Relaxed structures: Fm-3m VH2(111) on Fm-3m TaN(100)

6 cells of VH2(111) on 5 of TaN(100), with [10-1] along [011]; the film is strained by +4.9% and +1.0% in the plane and −1.8% along its normal. The learned potential PET-MAD placed the film on the substrate, for up to three pairs of terminations. DFT then relaxed up to 6 Å on each side of the interface, with the rest of the substrate held and the rest of the film rigid, and the same atoms of each slab alone.

The interface (48 H, 30 N, 30 Ta and 24 V atoms), relaxed in r2SCAN+rVV10:
132
Lattice="3.1032 0 0 0 15.5158 0 0 0 35.84" pbc="T T F"
N 2.826 3.003 7.083
N 2.826 6.106 7.083
N 2.826 9.209 7.083
N 2.826 12.312 7.083
N 2.826 15.415 7.083
Ta 1.272 1.448 7.444
Ta 1.272 4.551 7.444
Ta 1.272 7.654 7.444
Ta 1.272 10.757 7.444
Ta 1.272 13.86 7.444
Ta 2.865 3.025 9.37
Ta 2.865 6.128 9.37
Ta 2.865 9.231 9.37
Ta 2.865 12.334 9.37
Ta 2.865 15.437 9.37
N 1.314 1.476 9.621
N 1.314 4.58 9.621
N 1.314 7.683 9.621
N 1.314 10.786 9.621
N 1.314 13.889 9.621
N 2.802 3.011 11.624
N 2.802 6.114 11.624
N 2.802 9.217 11.624
N 2.802 12.32 11.624
N 2.802 15.423 11.624
Ta 1.259 1.462 11.836
Ta 1.259 4.565 11.836
Ta 1.259 7.668 11.836
Ta 1.259 10.771 11.836
Ta 1.259 13.874 11.836
Ta 0.052 0.058 13.807
Ta 0.033 3.178 13.789
Ta 3.081 9.491 13.822
Ta 0.036 12.496 13.798
Ta 3.066 6.243 13.91
N 1.508 7.868 13.871
N 1.583 1.603 14.029
N 1.581 14.043 14.055
N 1.549 4.686 14.153
N 1.547 10.979 14.186
Ta 1.514 7.724 15.981
N 3.067 0.029 16.089
N 3.038 3.082 16.055
N 3.046 12.468 16.07
Ta 1.457 1.614 16.211
N 3.075 6.17 16.224
N 3.075 9.358 16.185
Ta 1.489 13.917 16.252
Ta 1.505 4.559 16.374
Ta 1.497 10.977 16.396
N 1.539 7.793 18.069
N 1.552 1.492 18.215
N 1.544 14.1 18.251
Ta 3.101 3.234 18.368
Ta 3.09 12.339 18.382
Ta 3.09 9.256 18.546
N 1.545 4.809 18.588
Ta 3.091 6.362 18.579
N 1.542 10.82 18.655
Ta 0 0.065 18.88
H 3.093 4.004 20.283
H 1.525 6.911 20.282
H 3.085 9.496 20.421
H 1.539 12.411 20.403
H 1.545 1.671 20.502
H 3.084 14.747 20.551
V 1.533 5.101 20.653
V 1.533 10.531 20.714
V 3.097 2.434 21.117
V 3.082 7.72 21.058
V 1.534 0.052 21.234
V 3.093 13.059 21.158
H 3.085 5.926 21.474
H 1.532 8.673 21.508
H 3.088 11.273 21.502
H 1.543 3.388 21.551
H 3.086 0.793 21.744
H 1.54 13.828 21.681
H 1.534 5.186 22.658
H 1.533 10.382 22.672
H 3.085 7.79 22.836
H 3.088 2.643 22.89
H 3.086 12.928 22.917
H 1.535 0.023 23.014
V 3.085 6.037 23.306
V 1.534 8.64 23.329
V 3.085 11.173 23.323
V 1.535 3.503 23.364
V 3.088 0.908 23.465
V 1.534 13.762 23.456
H 3.086 4.332 23.924
H 1.534 6.886 23.927
H 3.085 9.464 23.918
H 1.533 12.001 23.939
H 1.535 1.777 23.963
H 3.085 14.643 23.961
H 3.085 0.894 25.198
H 1.533 3.48 25.198
H 3.085 6.066 25.198
H 1.533 8.652 25.198
H 3.085 11.238 25.198
H 1.533 13.824 25.198
V 1.534 1.74 25.746
V 3.085 4.326 25.746
V 1.534 6.912 25.746
V 3.085 9.498 25.746
V 1.534 12.084 25.746
V 3.085 14.67 25.746
H 3.085 2.581 26.301
H 1.534 5.167 26.301
H 3.085 7.753 26.301
H 1.534 10.339 26.301
H 3.085 12.925 26.301
H 1.534 15.51 26.301
H 1.539 1.733 27.581
H 3.09 4.319 27.581
H 1.539 6.905 27.581
H 3.09 9.491 27.581
H 1.539 12.077 27.581
H 3.09 14.663 27.581
V 3.092 2.57 28.038
V 1.54 5.156 28.038
V 3.092 7.742 28.038
V 1.54 10.328 28.038
V 3.092 12.914 28.038
V 1.54 15.5 28.038
H 3.092 0.847 28.768
H 1.541 3.433 28.768
H 3.092 6.019 28.768
H 1.541 8.605 28.768
H 3.092 11.191 28.768
H 1.541 13.777 28.768

The strained slab of Fm-3m VH2(111) alone (48 H and 24 V atoms), relaxed in r2SCAN+rVV10:
72
Lattice="3.1032 0 0 0 15.5158 0 0 0 21.6" pbc="T T F"
H 1.333 1.683 6.569
H 2.885 4.269 6.569
H 1.333 6.855 6.569
H 2.885 9.441 6.569
H 1.333 12.027 6.569
H 2.885 14.613 6.569
V 2.884 2.539 7.342
V 1.333 5.124 7.342
V 2.884 7.71 7.341
V 1.333 10.296 7.341
V 2.884 12.882 7.341
V 1.333 15.468 7.342
H 2.885 0.792 7.796
H 1.333 3.378 7.796
H 2.885 5.963 7.796
H 1.333 8.549 7.796
H 2.885 11.136 7.796
H 1.333 13.722 7.796
H 2.885 2.559 9.076
H 1.333 5.145 9.076
H 2.885 7.731 9.076
H 1.333 10.316 9.076
H 2.885 12.902 9.076
H 1.333 15.488 9.076
V 2.885 0.814 9.608
V 1.334 3.401 9.608
V 2.885 5.987 9.608
V 1.334 8.572 9.608
V 2.885 11.158 9.608
V 1.334 13.744 9.608
H 1.333 1.664 10.168
H 2.885 4.25 10.168
H 1.333 6.836 10.168
H 2.885 9.422 10.168
H 1.333 12.008 10.168
H 2.885 14.594 10.168
H 2.885 0.842 11.427
H 1.333 3.428 11.427
H 2.885 6.014 11.427
H 1.333 8.6 11.427
H 2.885 11.186 11.427
H 1.333 13.772 11.427
V 1.334 1.687 11.975
V 2.885 4.273 11.975
V 1.334 6.859 11.975
V 2.885 9.445 11.975
V 1.334 12.031 11.975
V 2.885 14.617 11.975
H 2.885 2.528 12.53
H 1.334 5.114 12.53
H 2.885 7.7 12.53
H 1.334 10.286 12.53
H 2.885 12.872 12.53
H 1.334 15.458 12.53
H 1.339 1.681 13.81
H 2.89 4.266 13.81
H 1.339 6.852 13.81
H 2.89 9.438 13.81
H 1.339 12.024 13.81
H 2.89 14.61 13.81
V 2.892 2.517 14.267
V 1.34 5.103 14.267
V 2.892 7.689 14.267
V 1.34 10.275 14.267
V 2.892 12.861 14.267
V 1.34 15.447 14.267
H 2.893 0.794 14.998
H 1.341 3.38 14.998
H 2.893 5.966 14.998
H 1.341 8.552 14.998
H 2.893 11.138 14.998
H 1.341 13.724 14.998
